Relaxed structures from a DFT study of the aqueous equilibrium [RuO(H2O)5]²⁺ ⇌ [Ru(OH)3(H2O)3]⁺ + H⁺

They can include metastable forms and fragments. Learned potentials proposed many of the starting structures.

A dissolved species (10 H, 6 O and 1 Ru atoms, charge +2, triplet), relaxed in B3LYP-D4 in a continuum of water:
17
pbc="F F F"
Ru -0.146 0.353 -0.22
O 0.048 -1.751 -0.145
O -0.224 2.21 -0.206
O 1.66 0.387 -1.199
O 0.877 0.401 1.621
O -1.146 0.177 -1.819
O -1.941 0.209 0.759
H -0.66 -2.263 -0.577
H 0.178 -2.135 0.741
H 0.244 2.589 0.564
H 2.41 0.014 -0.701
H 1.683 -0.019 -2.086
H 1.787 0.057 1.648
H 0.412 0.044 2.399
H -0.597 0.17 -2.624
H -1.922 -0.258 1.614
H -2.663 -0.183 0.231

A dissolved species (10 H, 6 O and 1 Ru atoms, charge +2, triplet), relaxed in B3LYP-D4 in a continuum of water:
17
pbc="F F F"
Ru -0.511 0.142 -0.266
O -2.014 0.452 -1.083
O -0.49 -1.837 -0.909
O 1.395 -0.212 0.774
O -0.428 2.093 0.451
O 0.61 0.695 -1.928
O -1.482 -0.443 1.476
H 0.275 2.643 0.061
H 1.199 1.459 -1.792
H -1.335 0.133 2.248
H 1.343 -0.782 1.56
H -0.319 2.161 1.417
H 0.237 -2.07 -1.514
H 2.116 -0.574 0.231
H -1.292 -1.352 1.772
H -0.468 -2.497 -0.192
H 1.165 -0.012 -2.306

A dissolved species (10 H, 6 O and 1 Ru atoms, charge +2, triplet), relaxed in B3LYP-D4 in a continuum of water:
17
pbc="F F F"
Ru -0.078 0.13 0.574
O 0.076 -0.484 -1.534
O 0.34 2.085 0.002
O 1.959 -0.238 0.77
O -0.225 0.59 2.244
O -0.5 -1.859 1.007
O -2.095 0.476 0.213
H -0.263 2.458 -0.666
H -2.622 -0.319 0.01
H 0.973 -0.697 -1.846
H 2.525 0.25 0.144
H -0.289 0.142 -2.183
H -2.277 1.114 -0.5
H 0.246 -2.475 0.891
H -1.241 -2.234 0.496
H 2.227 -1.173 0.708
H 1.244 2.236 -0.33

A dissolved species (10 H, 6 O and 1 Ru atoms, charge +2, triplet), relaxed in B3LYP-D4 in a continuum of water:
17
pbc="F F F"
Ru -0.503 0.211 -0.234
O -1.916 0.881 -0.992
O -0.151 -1.077 -1.826
O 1.262 -0.65 0.763
O 0.731 1.631 -1.118
O -1.63 -1.258 0.719
O -0.71 1.437 1.43
H 0.689 -0.936 -2.299
H -0.186 -2.026 -1.609
H 1.828 -0.014 1.233
H 1.858 -1.163 0.191
H 1.167 2.243 -0.498
H 1.436 1.269 -1.684
H -1.536 -2.156 0.354
H -1.462 -1.336 1.676
H -0.957 0.974 2.251
H 0.078 1.969 1.644

A dissolved species (10 H, 6 O and 1 Ru atoms, charge +2, triplet), relaxed in B3LYP-D4 in a continuum of water:
17
pbc="F F F"
Ru 0.295 0.174 0.462
O 1.212 0.592 1.878
O -1.462 0.894 1.338
O 1.969 -0.548 -0.535
O -0.935 -0.313 -1.291
O -0.102 -1.735 1.173
O 0.578 2.049 -0.383
H -1.706 0.437 2.163
H -2.235 0.814 0.75
H 1.895 -1.471 -0.84
H 2.245 -0.026 -1.31
H -1.022 -1.257 -1.506
H -0.689 0.131 -2.121
H 0.239 -2.463 0.623
H -1.048 -1.92 1.32
H 0.995 2.053 -1.264
H -0.23 2.588 -0.457

A dissolved species (10 H, 6 O and 1 Ru atoms, charge +2, triplet), relaxed in B3LYP-D4 in a continuum of water:
17
pbc="F F F"
Ru 0.595 -0.022 -0.025
O 0.474 -1.798 -1.098
O 2.327 0.032 -0.163
O 0.698 -1.102 1.748
O -1.596 -0.127 0.171
O 0.543 1.748 1.064
O 0.353 1.051 -1.791
H 0.148 -2.564 -0.591
H -0.077 -1.749 -1.901
H 0.148 -1.907 1.762
H 0.465 -0.6 2.549
H -2.007 0.608 0.658
H -2.088 -0.199 -0.665
H 0.067 1.689 1.913
H 0.169 2.515 0.594
H -0.169 1.869 -1.699
H -0.051 0.554 -2.526

A dissolved species (10 H, 6 O and 1 Ru atoms, charge +2, triplet), relaxed in B3LYP-D4 in a continuum of water:
17
pbc="F F F"
Ru 0.068 -0.207 -0.551
O -0.361 -2.103 0.18
O 0.171 -0.78 -2.189
O 2.092 -0.578 -0.229
O 0.495 1.746 -1.117
O -1.967 0.181 -0.738
O -0.025 0.505 1.527
H -1.198 -2.175 0.675
H 0.329 -2.484 0.753
H 2.287 -0.986 0.635
H 2.671 0.203 -0.296
H 1.298 2.126 -0.716
H -0.219 2.391 -0.966
H -2.223 1.108 -0.579
H -2.538 -0.36 -0.163
H -0.298 1.431 1.648
H -0.583 -0.019 2.127

A dissolved species (10 H, 6 O and 1 Ru atoms, charge +2, triplet), relaxed in B3LYP-D4 in a continuum of water:
17
pbc="F F F"
Ru -0.173 0.058 -0.541
O 0.319 -0.137 1.589
O -1.891 -1.057 -0.111
O -0.631 0.177 -2.214
O 0.91 -1.682 -0.864
O -1.224 1.777 -0.038
O 1.548 1.184 -0.827
H 0.281 0.683 2.111
H 1.174 -0.551 1.8
H -1.986 -1.856 -0.661
H -1.92 -1.365 0.814
H 0.564 -2.463 -0.394
H 1.858 -1.628 -0.646
H -0.712 2.444 0.454
H -2.037 1.617 0.476
H 2.374 0.744 -0.555
H 1.547 2.056 -0.393

A dissolved species (10 H, 6 O and 1 Ru atoms, charge +2, singlet), relaxed in B3LYP-D4 in a continuum of water:
17
pbc="F F F"
Ru 0.261 0.376 0.037
O -1.372 1.617 -0.331
O -0.96 -0.87 1.223
O 1.958 -0.768 0.414
O 0.651 1.334 1.549
O 1.153 1.255 -1.299
O -0.373 -1.037 -1.394
H -0.012 2.034 1.72
H 2.291 -0.687 1.327
H -2.225 1.15 -0.395
H -1.907 -0.897 0.995
H -0.667 -1.794 1.319
H -0.081 -1.956 -1.258
H 1.844 -1.722 0.253
H -1.287 2.134 -1.153
H -1.33 -1.07 -1.574
H 2.056 0.902 -1.433

A dissolved species (10 H, 6 O and 1 Ru atoms, charge +2, singlet), relaxed in B3LYP-D4 in a continuum of water:
17
pbc="F F F"
Ru -0.222 0.29 -0.023
O 1.517 -0.147 -1.09
O -1.266 -1.24 -0.98
O 0.802 1.786 1.008
O 0.726 -1.153 1.233
O -0.693 1.544 -1.276
O -1.556 0.374 1.229
H 0.965 2.583 0.471
H -0.889 -2.126 -0.826
H 2.364 0.019 -0.638
H 0.205 -1.959 1.402
H 1.574 -1.035 -1.489
H 0.994 -0.81 2.104
H -1.221 1.201 -2.024
H 0.325 2.096 1.8
H -1.356 -1.153 -1.946
H -2.269 -0.27 1.045

A dissolved species (10 H, 6 O and 1 Ru atoms, charge +2, singlet), relaxed in B3LYP-D4 in a continuum of water:
17
pbc="F F F"
Ru -0.246 0.044 0.268
O 0.681 -0.871 1.898
O 1.691 0.524 -0.501
O -0.191 1.641 1.162
O -1.116 1.022 -1.354
O -1.826 -0.724 0.798
O 0.2 -1.626 -0.9
H 0.851 -0.258 2.637
H 0.161 -1.603 2.277
H 1.752 1.378 -0.965
H 2.397 0.525 0.169
H -0.566 2.371 0.627
H -1.923 0.61 -1.715
H -0.512 1.125 -2.112
H -2.591 -0.536 0.219
H 0.988 -2.141 -0.646
H 0.251 -1.481 -1.862

A dissolved species (10 H, 6 O and 1 Ru atoms, charge +2, singlet), relaxed in B3LYP-D4 in a continuum of water:
17
pbc="F F F"
Ru 0.045 0.127 -0.389
O -0.792 -1.77 -0.585
O -1.462 0.97 -1.005
O 0.92 2.019 -0.259
O 1.527 -0.712 0.809
O 1.063 -0.157 -1.886
O -0.773 0.345 1.578
H 0.917 -1.038 -2.287
H 0.923 2.394 0.64
H -1.567 -0.195 1.742
H -2.195 0.355 -1.213
H -1.013 1.259 1.813
H 1.849 2.037 -0.556
H -1.281 -2.07 0.203
H 1.932 -0.135 1.482
H -1.406 -1.873 -1.335
H 1.313 -1.556 1.247

A dissolved species with 12 outer waters (34 H, 18 O and 1 Ru atoms, charge +2, triplet), relaxed in B3LYP-D4 in a continuum of water:
53
pbc="F F F"
Ru 1.725 0.523 0.635
O 3.088 1.416 1.261
O 0.421 1.46 1.964
O 2.912 -0.518 -0.723
O 0.017 -0.631 -0.153
O 1.972 -1.011 2.018
O 1.361 1.96 -0.82
H 0.17 0.813 2.678
H -0.452 1.768 1.596
H 2.908 -1.491 -0.533
H 2.6 -0.36 -1.656
H 0.129 -1.611 -0.224
H -0.315 -0.34 -1.047
H 2.192 -1.874 1.581
H 1.166 -1.114 2.598
H 1.614 1.598 -1.709
H 0.4 2.249 -0.919
O -2.103 2.004 1.209
H -2.377 1.064 1.366
H -2.62 2.555 1.816
O -0.855 0.233 -2.538
H -1.116 1.135 -2.223
H -1.65 -0.172 -2.915
O 2.652 -2.979 0.327
H 1.786 -3.345 0.029
H 3.268 -3.721 0.416
O -1.149 2.591 -1.259
H -1.343 3.502 -1.591
H -1.632 2.474 -0.408
O -1.669 5.116 -2.184
H -1.999 5.129 -3.097
H -0.875 5.674 -2.206
O -0.603 -1.021 6.116
H -0.774 -1.939 6.38
H -1.353 -0.521 6.476
O -2.221 -0.666 1.537
H -2.9 -1.327 1.266
H -1.495 -0.728 0.877
O -0.232 -0.693 3.427
H -1.069 -0.846 2.932
H -0.41 -0.828 4.389
O 0.079 -3.359 -0.401
H -0.174 -3.675 -1.283
H -0.531 -3.797 0.214
O 3.087 0.876 -5.365
H 3.084 0.109 -5.96
H 2.689 1.59 -5.888
O -4.165 -2.501 0.852
H -4.313 -2.59 -0.103
H -3.97 -3.403 1.151
O 1.867 0.414 -2.965
H 0.911 0.23 -3.085
H 2.265 0.575 -3.855

A dissolved species with 12 outer waters (34 H, 18 O and 1 Ru atoms, charge +2, triplet), relaxed in B3LYP-D4 in a continuum of water:
53
pbc="F F F"
Ru 0.601 0.292 1.294
O 1.14 0.429 2.949
O -1.23 1.152 1.797
O 2.407 -0.536 0.664
O -0.076 0.114 -0.79
O -0.163 -1.622 1.589
O 1.293 2.196 0.815
H -1.801 0.6 2.416
H -1.783 1.354 0.998
H 2.28 -1.432 0.265
H 2.862 0.063 0.005
H -0.197 -0.8 -1.153
H 0.426 0.648 -1.47
H 0.413 -2.294 1.139
H -1.079 -1.71 1.168
H 2.124 2.128 0.276
H 0.651 2.723 0.255
O 3.278 1.437 -0.835
H 4.189 1.743 -1.062
H 2.699 1.564 -1.622
O -2.35 1.62 -0.592
H -1.731 0.931 -0.922
H -3.231 1.408 -0.935
O 1.149 1.762 -2.486
H 0.961 1.699 -3.454
H 0.674 2.55 -2.15
O -2.486 -1.835 0.405
H -3.15 -2.26 1.007
H -2.815 -0.939 0.23
O -0.652 -2.414 -1.589
H -0.955 -2.602 -2.491
H -1.451 -2.428 -1.016
O -2.727 -0.215 3.484
H -2.128 -0.915 3.847
H -3.41 -0.704 2.998
O 1.494 -2.982 -0.028
H 1.873 -3.873 0.018
H 0.826 -2.983 -0.752
O -0.85 -2.045 4.268
H -0.48 -2.031 3.359
H -1.152 -2.955 4.406
O -0.342 3.49 -0.848
H -1.211 3.031 -0.807
H -0.523 4.435 -0.734
O 0.675 1.573 -5.181
H 1.316 0.992 -5.623
H -0.189 1.187 -5.396
O 5.84 2.247 -1.345
H 5.924 3.194 -1.539
H 6.252 1.806 -2.105
O -4.199 -3.064 2.107
H -5.098 -2.7 2.14
H -3.886 -3.028 3.025

A dissolved species with 12 outer waters (34 H, 18 O and 1 Ru atoms, charge +2, triplet), relaxed in B3LYP-D4 in a continuum of water:
53
pbc="F F F"
Ru 1.934 -0.737 0.78
O 3.337 -1.183 1.718
O 0.818 -0.472 2.516
O 2.972 -0.931 -1.01
O 0.122 -0.213 -0.353
O 1.268 -2.721 0.653
O 2.414 1.278 0.776
H 0.413 -1.313 2.893
H 0.056 0.135 2.37
H 2.693 -1.713 -1.547
H 2.936 -0.103 -1.557
H -0.506 -0.979 -0.412
H 0.145 0.264 -1.227
H 1.584 -3.126 -0.193
H 0.269 -2.733 0.577
H 2.565 1.6 -0.15
H 1.758 1.908 1.199
O -1.562 3.264 -1.818
H -2.244 2.946 -1.166
H -2.049 3.76 -2.494
O 0.107 1.28 -2.564
H -0.546 2.005 -2.375
H -0.156 0.884 -3.409
O 0.696 3.063 1.728
H 0.603 3.701 0.966
H 0.963 3.586 2.499
O 2.695 1.569 -1.89
H 3.271 2.11 -2.451
H 1.784 1.602 -2.278
O -1.315 -2.392 0.162
H -1.902 -2.076 0.887
H -1.829 -3.03 -0.39
O -3.269 2.382 0.093
H -2.633 1.921 0.69
H -3.876 1.69 -0.212
O 2.124 -3.338 -1.865
H 2.783 -4.017 -2.084
H 1.409 -3.451 -2.512
O -1.251 1.181 1.573
H -0.845 0.779 0.769
H -0.68 1.969 1.748
O 0.401 4.612 -0.44
H -0.303 4.169 -0.975
H 1.199 4.566 -0.989
O -2.576 -1.201 2.315
H -2.26 -0.28 2.204
H -3.52 -1.143 2.524
O -0.487 -2.505 3.557
H -0.335 -3.35 3.105
H -1.347 -2.176 3.207
O -2.712 -4.171 -1.377
H -2.246 -5.014 -1.491
H -2.873 -3.858 -2.282
